Relaxed surfaces of GaS2Tb3 (C2/m)

Miller indices refer to the conventional cell with roughly a = 6.9 Å, b = 12.0 Å, c = 6.9 Å, beta = 109.5°. A slab's termination, or an adsorbate's site, needn't be the most stable one. Unless it was free, the lattice is the bulk crystal's, which may come from another functional.

A (10-1) slab (8 Ga, 16 S and 24 Tb atoms), relaxed in r2SCAN:
48
Lattice="8.0793 0 0 0 11.9749 0 0 0 23.9189" pbc="T T F"
Ga 8.038 1.924 7.498
Ga 8.038 10.051 7.498
S 4.035 5.987 7.627
S 7.968 5.987 7.614
S 4.012 2.012 7.69
S 4.012 9.963 7.69
Tb 1.973 4.02 7.782
Tb 1.973 7.955 7.782
Tb 2.073 0 7.857
Tb 5.918 0 7.865
Tb 6.021 3.982 7.875
Tb 6.021 7.993 7.875
Tb 3.977 2 10.545
Tb 8.034 1.989 10.514
Ga 1.956 3.99 10.544
Tb 3.981 5.987 10.546
Tb 8.017 5.987 10.54
Ga 1.956 7.985 10.544
Tb 3.977 9.975 10.545
Tb 8.034 9.986 10.514
S 1.969 0 10.553
S 5.989 0 10.568
S 6.005 4.012 10.577
S 6.005 7.962 10.577
S 7.996 1.975 13.342
S 7.996 10 13.342
Tb 1.941 0 13.373
Tb 5.984 0 13.379
Ga 3.966 1.998 13.375
Tb 1.945 3.988 13.374
Tb 5.967 3.998 13.405
S 3.953 5.987 13.366
S 8.013 5.987 13.351
Tb 1.945 7.987 13.374
Tb 5.967 7.977 13.405
Ga 3.966 9.977 13.375
Tb 7.98 2.006 16.044
Tb 7.98 9.969 16.044
Tb 3.949 1.968 16.137
Tb 0.004 5.987 16.054
Tb 3.849 5.987 16.062
Tb 3.949 10.007 16.137
S 1.91 3.976 16.229
S 1.91 7.999 16.229
S 1.887 0 16.292
S 6.034 0 16.305
Ga 5.964 4.063 16.421
Ga 5.964 7.912 16.421

A (131) slab (8 Ga, 16 S and 24 Tb atoms), relaxed in r2SCAN:
48
Lattice="9.0092 0 0 3.6942 10.7256 0 0 0 23.9417" pbc="T T F"
Ga 2.198 2.347 7.498
Ga 9.555 5.694 7.485
S 4.121 7.631 7.639
S 7.777 9.401 7.622
S 7.559 0.406 7.694
S 5.869 3.981 7.703
Tb 6.814 6.721 7.787
Tb 5.044 10.272 7.787
Tb 4.903 1.339 7.861
Tb 8.456 3.055 7.875
Tb 3.31 4.989 7.92
Tb 10.418 8.455 7.874
S 4.977 1.343 10.545
Tb 2.246 2.24 10.525
Tb 9.481 5.79 10.497
Ga 6.8 6.712 10.546
Ga 5.05 10.282 10.546
Tb 7.652 0.434 10.555
S 8.567 3.115 10.571
Tb 5.886 4.02 10.562
S 3.172 4.928 10.643
Tb 4.113 7.605 10.56
S 10.428 8.474 10.582
Tb 7.749 9.393 10.554
S 9.531 5.798 13.299
Ga 7.653 0.443 13.396
Tb 4.955 1.333 13.387
S 2.275 2.251 13.36
Tb 8.59 3.121 13.382
Ga 5.903 4.013 13.396
Tb 3.222 4.935 13.445
Tb 6.818 6.705 13.379
S 4.137 7.611 13.371
Tb 10.457 8.486 13.417
S 7.726 9.382 13.397
Tb 5.051 10.291 13.386
Tb 9.393 5.737 16.022
Tb 2.285 2.27 16.068
Tb 4.247 7.67 16.067
Tb 7.801 9.387 16.08
Tb 7.66 0.453 16.155
Tb 5.889 4.005 16.155
S 6.834 6.745 16.239
S 5.145 10.32 16.247
S 4.927 1.324 16.32
S 8.583 3.094 16.303
Ga 10.505 8.379 16.444
Ga 3.149 5.031 16.457
